Relaxed structures from a DFT study of the aqueous equilibrium [Co(HO2)2(H2O)3] + HO2⁻ ⇌ [Co(HO2)3(H2O)3]⁻; ligand, in any protonation state: peroxide

They can include metastable forms and fragments. Learned potentials proposed many of the starting structures.

A dissolved species (1 Co, 7 H and 8 O atoms, charge -1, quartet), relaxed in B3LYP-D4 in a continuum of water:
16
pbc="F F F"
Co 0.248 0.034 -0.006
O 0.667 -0.977 -1.611
O -0.277 -0.772 -2.719
O 0.984 1.823 0.259
O 2.234 1.816 1.035
O -0.98 -0.761 1.27
O -2.393 -0.414 1.053
O 2 -0.853 1.058
O -1.519 1.014 -1.09
H -1.39 0.419 -1.861
H 2.356 0.038 1.286
H 1.972 2.253 1.864
H -2.792 -1.276 0.847
H -2.153 0.554 -0.498
H -0.707 -1.641 -2.793
H 1.752 -1.258 1.904

A dissolved species (1 Co, 5 H and 7 O atoms, charge -1, quartet), relaxed in B3LYP-D4 in a continuum of water:
13
pbc="F F F"
Co -0.194 0.317 -0.458
O 1.679 -1.673 0.227
O 1.497 -0.58 -0.736
O -0.031 2.08 1.725
O -0.127 2.113 0.259
O -1.511 0.276 -2.827
O -1.736 -0.2 -1.454
O -0.565 -0.622 1.478
H 0.24 -1.181 1.478
H 1.428 -2.459 -0.288
H 0.906 2.291 1.882
H -1.243 -0.536 -3.291
H -0.343 0.173 2.006

A dissolved species (1 Co, 7 H and 8 O atoms, charge -1, quartet), relaxed in B3LYP-D4 in a continuum of water:
16
pbc="F F F"
Co 0.183 -0.114 -0.025
O 0.69 -1.029 -1.662
O -0.259 -0.864 -2.772
O 0.755 1.721 0.311
O 2.011 1.799 1.074
O -0.965 -1.065 1.219
O -2.404 -0.894 0.974
O 2.012 -0.883 1.003
O -1.666 0.736 -1.081
H -1.474 0.197 -1.879
H 2.292 0.026 1.263
H 1.721 2.176 1.923
H -2.686 -0.347 1.728
H -2.256 0.189 -0.517
H 0.238 -0.307 -3.396
H 1.809 -1.34 1.834

A dissolved species (1 Co, 5 H and 7 O atoms, charge -1, quartet), relaxed in B3LYP-D4 in a continuum of water:
13
pbc="F F F"
Co 0.468 0.365 -0.202
O 0.33 -2.226 0.902
O 1.206 -1.045 0.897
O 2.492 1.43 -1.641
O 1.246 0.695 -1.911
O -1.936 1.543 0.68
O -0.488 1.797 0.679
O -1.334 -0.751 -0.725
H 0.05 -2.273 1.832
H 3.172 0.747 -1.77
H -2.124 1.407 1.624
H -1.137 -1.515 -0.144
H -1.946 -0.175 -0.221

A dissolved species (1 Co, 9 H and 9 O atoms, charge -1, quartet), relaxed in B3LYP-D4 in a continuum of water:
19
pbc="F F F"
Co -0.169 0.189 0.215
O -1.947 -0.282 -0.533
O -2.2 0.495 -1.758
O 0.531 -1.744 0.641
O 1.301 -2.259 -0.499
O 1.795 -0.027 2.188
O 1.475 0.91 1.094
O 0.683 -0.02 -1.857
O -0.793 2.304 -0.297
O -0.981 0.17 2.334
H 1.424 0.569 -2.063
H -1.423 2.008 -0.991
H -0.096 0.084 2.747
H 0.766 -3.015 -0.794
H -1.443 0.245 -2.32
H 1.546 -0.886 1.743
H -0.111 2.806 -0.768
H 1.085 -0.895 -1.636
H -1.443 -0.652 2.556

A dissolved species (1 Co, 7 H and 8 O atoms, charge -1, quartet), relaxed in B3LYP-D4 in a continuum of water:
16
pbc="F F F"
Co 0.044 -0.238 -0.321
O 0.161 -0.811 -2.256
O -0.073 0.325 -3.162
O 2.123 0.906 1.379
O 1.903 0.171 0.125
O -0.704 -1.98 0.194
O -0.85 -2.193 1.64
O -0.931 1.56 -0.968
O -0.509 0.477 1.785
H 0.826 0.633 -3.368
H 2.743 0.328 1.856
H -1.784 -2.45 1.723
H -0.84 1.4 -1.938
H -1.881 1.624 -0.782
H 0.426 0.692 1.997
H -0.654 -0.444 2.095

A dissolved species (1 Co, 7 H and 8 O atoms, charge -1, quartet), relaxed in B3LYP-D4 in a continuum of water:
16
pbc="F F F"
Co 0.066 -0.211 0.14
O -0.445 -1.584 -1.149
O -1.374 -2.577 -0.588
O 1.725 -0.36 1.141
O 2.868 0.322 0.518
O -0.746 2.477 -0.506
O -1.021 1.373 0.424
O -1.035 -1.306 1.749
O 1.188 0.858 -1.546
H -1.415 -1.946 1.102
H 0.683 1.683 -1.381
H -2.209 -2.369 -1.042
H -1.789 -0.802 2.09
H -1.523 2.462 -1.091
H 3.031 1.062 1.128
H 1.995 0.916 -0.988

A dissolved species (1 Co, 5 H and 7 O atoms, charge -1, quartet), relaxed in B3LYP-D4 in a continuum of water:
13
pbc="F F F"
Co -0.245 0.304 -0.439
O -1.708 -0.87 -0.918
O -1.479 -2.223 -0.395
O -0.304 1.152 1.3
O 0.693 0.567 2.206
O 0.749 1.121 -1.848
O -0.031 2.307 -2.235
O 1.055 -1.32 0.214
H -2.085 -2.264 0.364
H 1.424 1.207 2.164
H 0.436 3.027 -1.777
H 1.147 -1.009 1.139
H 0.349 -1.999 0.224

A dissolved species (1 Co, 9 H and 9 O atoms, charge -1, quartet), relaxed in B3LYP-D4 in a continuum of water:
19
pbc="F F F"
Co 0.094 -0.33 0.024
O 0.171 -2.206 -0.614
O -0.933 -3.037 -0.115
O 1.416 -0.211 1.478
O 2.32 0.932 1.269
O -0.032 1.944 0.294
O -0.105 2.446 -1.09
O -1.585 0.308 -1.262
O -1.474 -0.966 1.483
O 1.337 0.393 -1.657
H -1.501 -1.883 1.118
H 0.905 1.312 -1.635
H -1.224 1.243 -1.375
H -1.548 -3.06 -0.868
H -1.108 -1.051 2.377
H 0.912 2.04 0.552
H 2.521 1.204 2.18
H 2.255 0.524 -1.377
H -2.422 0.4 -0.781

A dissolved species (1 Co, 7 H and 8 O atoms, charge -1, quartet), relaxed in B3LYP-D4 in a continuum of water:
16
pbc="F F F"
Co -0.195 -0.135 -0.04
O -1.684 0.421 1.082
O -1.947 1.868 1.076
O 1.635 -0.162 0.64
O 2.012 -1.444 1.255
O -0.559 -0.765 -1.826
O -0.571 0.236 -2.897
O 0.202 2.069 -0.504
O -0.488 -2.25 0.699
H -0.546 2.333 0.081
H 0.456 -2.307 0.978
H 2.686 -1.783 0.641
H -1.797 2.116 2.005
H 1.002 2.354 -0.036
H -0.578 -2.877 -0.035
H 0.371 0.327 -3.118

A dissolved species (1 Co, 7 H and 8 O atoms, charge -1, quartet), relaxed in B3LYP-D4 in a continuum of water:
16
pbc="F F F"
Co 0.176 -0.061 0.043
O 0.494 -1.166 -1.521
O -0.443 -0.934 -2.629
O 1.011 1.698 0.201
O 2.302 1.655 0.906
O -1.066 -0.742 1.372
O -2.468 -0.357 1.148
O 1.903 -0.988 1.109
O -1.562 0.976 -1.041
H -1.468 0.361 -1.801
H 2.323 -0.111 1.269
H 2.117 2.158 1.717
H -2.894 -1.212 0.968
H -2.206 0.557 -0.43
H 0.119 -0.509 -3.299
H 1.663 -1.325 1.987

A dissolved species (1 Co, 5 H and 7 O atoms, charge -1, quartet), relaxed in B3LYP-D4 in a continuum of water:
13
pbc="F F F"
Co 0.918 -0.082 0.008
O 1.156 -0.241 2.798
O 1.762 -0.782 1.578
O -0.671 -1.934 -1.388
O 0.634 -1.263 -1.494
O 1.135 1.8 -0.375
O -0.176 2.419 -0.61
O -1.208 0.05 0.453
H -1.351 0.927 0.042
H -0.212 2.484 -1.58
H 0.542 -0.947 3.061
H -1.033 -1.82 -2.283
H -1.496 -0.611 -0.21

A dissolved species (1 Co, 5 H and 7 O atoms, charge -1, quartet), relaxed in B3LYP-D4 in a continuum of water:
13
pbc="F F F"
Co 0.933 -0.161 -0.021
O 0.798 -0.425 2.771
O 1.561 -0.918 1.622
O -0.581 -1.91 -1.629
O 0.76 -1.308 -1.566
O 1.268 1.713 -0.335
O 0.019 2.401 -0.693
O -1.224 0.047 0.201
H -1.295 0.941 -0.189
H -0.063 3.062 0.016
H 0.122 -1.114 2.889
H -0.834 -1.747 -2.554
H -1.464 -0.581 -0.512

A dissolved species (1 Co, 5 H and 7 O atoms, charge -1, quartet), relaxed in B3LYP-D4 in a continuum of water:
13
pbc="F F F"
Co 0.369 0.877 -0.264
O -0.267 -1.235 0.284
O -0.637 -1.201 1.681
O -1.974 -0.155 -1.447
O -1.214 1.099 -1.338
O 2.724 -0.623 -0.703
O 2.073 0.637 -1.064
O 0.082 1.248 1.618
H -1.122 -1.121 -0.206
H -0.352 -0.251 1.91
H -2.85 0.105 -1.114
H 2.467 -1.211 -1.435
H 0.701 1.832 2.077

A dissolved species (1 Co, 7 H and 8 O atoms, charge -1, quartet), relaxed in B3LYP-D4 in a continuum of water:
16
pbc="F F F"
Co 0.321 0.006 -0.208
O 2.028 2.217 -0.947
O 1.98 0.75 -1.1
O -2.377 -0.224 -1.323
O -0.984 0.097 -1.664
O 0.347 -2.743 0.765
O 1.2 -1.71 0.161
O 0.316 1.748 1.024
O -1.389 -0.716 1.133
H -0.524 2.228 1.096
H -2.026 -0.703 0.385
H -2.552 -1.012 -1.864
H 0.832 -2.969 1.577
H 2.941 2.367 -0.648
H -1.024 -1.629 1.158
H 0.911 2.294 0.455

A dissolved species (1 Co, 9 H and 9 O atoms, charge -1, quartet), relaxed in B3LYP-D4 in a continuum of water:
19
pbc="F F F"
Co 0.105 -0.185 -0.1
O 0.376 -1.7 -1.368
O -0.356 -1.308 -2.591
O -0.309 1.464 1.011
O 0.764 1.783 1.957
O 0.466 1.062 -1.74
O -0.332 2.283 -1.558
O -2.089 -0.285 -0.671
O -0.204 -1.499 1.664
O 2.192 -0.123 0.68
H -2.59 -0.888 -0.1
H 2.804 0.233 0.018
H 0.327 -2.31 1.623
H -0.153 -0.331 -2.603
H 0.413 1.453 2.802
H -0.364 2.316 -0.568
H 1.994 0.63 1.286
H -1.926 -0.788 -1.495
H -1.12 -1.807 1.752

A dissolved species (1 Co, 7 H and 8 O atoms, charge -1, quartet), relaxed in B3LYP-D4 in a continuum of water:
16
pbc="F F F"
Co -0.347 0.541 0.225
O 1.012 -0.375 -0.892
O 1.913 0.594 -1.515
O 0.176 -1.398 1.647
O 1.21 -2.14 0.965
O -2.055 -0.322 -0.14
O -2.198 -1.64 0.496
O -0.035 1.692 1.732
O -0.437 2.131 -1.282
H -0.429 3.03 -0.916
H 0.213 1.205 2.53
H 2.022 0.228 -2.409
H -0.674 -1.773 1.287
H -2.229 -2.242 -0.268
H 0.458 1.991 -1.652
H 1.4 -1.52 0.191

A dissolved species (1 Co, 7 H and 8 O atoms, charge -1, quartet), relaxed in B3LYP-D4 in a continuum of water:
16
pbc="F F F"
Co -0.088 -0.16 -0.199
O -0.571 0.384 2.113
O 0.081 1.661 2.313
O 1.229 -1.392 0.476
O 1.322 -1.455 1.94
O 0.351 -0.61 -2.418
O -0.924 -0.915 -3.034
O -1.866 -0.789 -0.708
O 0.312 1.757 -0.206
H -2.632 -0.394 -0.27
H 0.295 1.891 1.338
H -1.524 -0.856 -2.2
H 2.215 -1.109 2.113
H 1.062 2.021 -0.757
H 0.593 0.24 -2.83
H 0.145 -0.274 2.329

A dissolved species with 12 outer waters (1 Co, 31 H and 20 O atoms, charge -1, quartet), relaxed in B3LYP-D4 in a continuum of water:
52
pbc="F F F"
Co -0.11 -0.264 -0.184
O 0.15 -1.526 -1.673
O -0.718 -1.366 -2.835
O 0.742 1.501 -0.286
O 2.007 1.684 0.407
O -1.502 -0.653 1.14
O -2.845 -0.149 0.881
O 1.313 -1.345 1.02
O -1.819 0.651 -1.448
H -1.746 -0.07 -2.114
H 2.222 -1.192 0.653
H 1.738 1.687 1.369
H -2.825 0.727 1.363
H -2.488 0.37 -0.779
H -0.166 -0.78 -3.426
H 1.151 -2.299 0.958
O -1.309 -3.277 1.721
H -0.819 -3.613 0.935
H -1.476 -2.322 1.5
O 0.008 -3.992 -0.64
H 0.925 -4.297 -0.569
H 0.066 -3.096 -1.077
O -2.582 2.21 2.141
H -1.963 2.703 1.536
H -2.053 2.004 2.927
O 3.594 -0.487 -0.134
H 3.123 0.372 -0.009
H 3.37 -0.767 -1.051
O 2.641 -1.341 -2.597
H 2.961 -2.199 -2.914
H 1.721 -1.508 -2.238
O 0.191 -2.769 3.951
H -0.332 -3.042 3.151
H -0.224 -3.234 4.692
O 1.287 1.716 2.99
H 0.891 2.573 3.207
H 0.594 1.042 3.236
O -0.621 -0.089 3.605
H -1.008 -0.255 2.703
H -0.28 -0.973 3.866
O 0.954 0.245 -4.235
H 1.73 -0.216 -3.853
H 0.908 1.102 -3.737
O 0.842 2.548 -2.751
H 0.879 2.164 -1.831
H -0.06 2.925 -2.791
O -1.879 3.248 -2.238
H -1.99 2.288 -2.025
H -2.658 3.5 -2.755
O -0.904 3.478 0.437
H -1.372 3.627 -0.408
H -0.258 2.752 0.207

A dissolved species with 12 outer waters (1 Co, 31 H and 20 O atoms, charge -1, quartet), relaxed in B3LYP-D4 in a continuum of water:
52
pbc="F F F"
Co -0.239 -0.308 -0.211
O -0.065 -1.33 -1.877
O -0.884 -0.896 -3.003
O 0.725 1.377 0.107
O 1.965 1.192 0.852
O -1.654 -0.81 1.049
O -2.961 -0.194 0.851
O 1.354 -1.471 0.665
O -1.825 0.945 -1.287
H -1.797 0.368 -2.084
H 1.901 -0.72 0.971
H 1.674 1.379 1.792
H -2.918 0.577 1.486
H -2.533 0.595 -0.696
H -0.25 -0.308 -3.503
H 1.136 -2.013 1.462
O 0.996 1.599 3.31
H 0.406 2.364 3.218
H 0.386 0.819 3.417
O -1.971 3.688 -1.35
H -1.975 2.703 -1.422
H -2.904 3.946 -1.398
O -0.651 -0.543 3.527
H -1.093 -0.583 2.636
H -0.141 -1.376 3.547
O -0.801 3.302 1.181
H -0.192 2.595 0.831
H -1.268 3.608 0.373
O 1 0.647 -4.181
H 1.695 -0.019 -4.015
H 1.184 1.336 -3.493
O 3.826 0.626 -1.256
H 3.295 0.761 -0.448
H 3.381 -0.115 -1.727
O 0.525 -3.027 2.752
H -0.264 -3.354 2.239
H 1.032 -3.813 3.005
O 1.701 2.398 -2.18
H 1.253 2.073 -1.351
H 2.596 2.018 -2.079
O 2.474 -1.326 -2.719
H 2.808 -2.231 -2.804
H 1.537 -1.408 -2.38
O -1.64 -3.488 1.205
H -1.296 -3.725 0.312
H -1.762 -2.502 1.148
O -2.672 1.889 2.525
H -1.968 2.426 2.066
H -2.24 1.534 3.317
O -0.655 -3.891 -1.378
H -0.421 -2.945 -1.598
H 0.186 -4.369 -1.406

A dissolved species with 12 outer waters (1 Co, 33 H and 21 O atoms, charge -1, quartet), relaxed in B3LYP-D4 in a continuum of water:
55
pbc="F F F"
Co -0.175 -0.002 -0.196
O -1.983 -0.208 -1.16
O -1.978 0.535 -2.42
O 0.076 -2.048 0.062
O 0.424 -2.716 -1.19
O 1.543 0.067 2.231
O 1.511 0.548 0.85
O 0.697 -0.204 -2.207
O -0.497 2.14 -0.743
O -1.097 0.17 1.762
H 1.544 0.269 -2.4
H -1.115 2.017 -1.489
H -0.302 0.018 2.314
H -0.468 -2.844 -1.61
H -1.098 0.292 -2.778
H 1.794 -0.888 2.129
H 0.303 2.61 -1.106
H 0.89 -1.163 -2.168
H -1.796 -0.475 2.029
O 1.872 3.11 1.351
H 2.674 3.177 1.889
H 1.746 2.126 1.177
O 1.768 3.432 -1.408
H 1.992 3.434 -0.449
H 2.31 2.71 -1.802
O -4.089 0.509 0.348
H -3.308 0.317 -0.24
H -3.813 1.26 0.92
O 3.814 -0.106 -0.299
H 2.964 0.129 0.177
H 3.706 -1.058 -0.521
O 3.283 -2.847 -0.754
H 3.03 -2.916 0.193
H 2.413 -2.851 -1.195
O 2.002 -2.566 1.696
H 1.745 -3.227 2.356
H 1.204 -2.452 1.077
O -3.411 2.577 2.18
H -3.316 2.083 3.008
H -2.516 2.96 2.013
O -2.067 -3.465 0.776
H -2.476 -3.524 -0.105
H -1.235 -2.942 0.584
O -1.007 3.705 1.423
H -0.932 3.177 0.593
H -0.108 3.625 1.794
O 3.017 1.197 -2.469
H 3.623 1.143 -3.223
H 3.455 0.714 -1.71
O -3.273 -1.436 2.188
H -2.941 -2.208 1.667
H -3.699 -0.838 1.529
O -2.161 -2.684 -2.015
H -2.163 -1.723 -1.705
H -2.379 -2.66 -2.957

A dissolved species with 12 outer waters (1 Co, 33 H and 21 O atoms, charge -1, quartet), relaxed in B3LYP-D4 in a continuum of water:
55
pbc="F F F"
Co 0.249 -0.365 -0.249
O -1.566 -0.795 -1.076
O -1.929 0.095 -2.176
O 0.833 -2.317 0.25
O 1.27 -3.071 -0.926
O 2.625 -0.782 1.388
O 2.04 0.292 0.587
O 1.35 -0.732 -2.201
O -0.171 1.674 -0.88
O -0.654 -0.253 1.722
H 2.204 -0.242 -2.16
H -0.826 1.452 -1.578
H -0.01 -0.195 2.462
H 0.4 -3.316 -1.339
H -1.467 -0.307 -2.959
H 2.105 -1.565 1.036
H 0.575 2.184 -1.302
H 1.557 -1.664 -1.944
H -1.309 -0.942 1.992
O 1.502 2.436 2.115
H 1.706 1.64 1.545
H 0.544 2.61 1.969
O 1.925 3.06 -1.831
H 2.601 2.346 -1.802
H 2.125 3.615 -1.039
O -2.588 -2.109 2.372
H -2.146 -2.851 1.889
H -3.16 -1.673 1.702
O -1.101 -3.967 1.02
H -1.486 -4.099 0.136
H -0.345 -3.338 0.828
O 2.394 4.458 0.51
H 2.133 3.744 1.149
H 3.333 4.623 0.684
O -0.437 -0.868 -4.231
H 0.328 -0.847 -3.604
H -0.575 -1.807 -4.428
O 3.477 0.808 -1.488
H 3.038 0.597 -0.595
H 4.419 0.607 -1.404
O -3.692 -0.508 0.416
H -4.473 -0.619 -0.145
H -2.887 -0.625 -0.184
O -1.119 3.051 1.318
H -1.921 2.569 1.622
H -0.865 2.598 0.481
O -1.308 -3.334 -1.825
H -1.468 -3.433 -2.774
H -1.47 -2.367 -1.619
O 1.35 0.008 3.68
H 1.92 -0.377 2.969
H 1.4 0.965 3.49
O -3.467 1.698 2.044
H -3.564 0.913 1.449
H -3.398 1.323 2.934
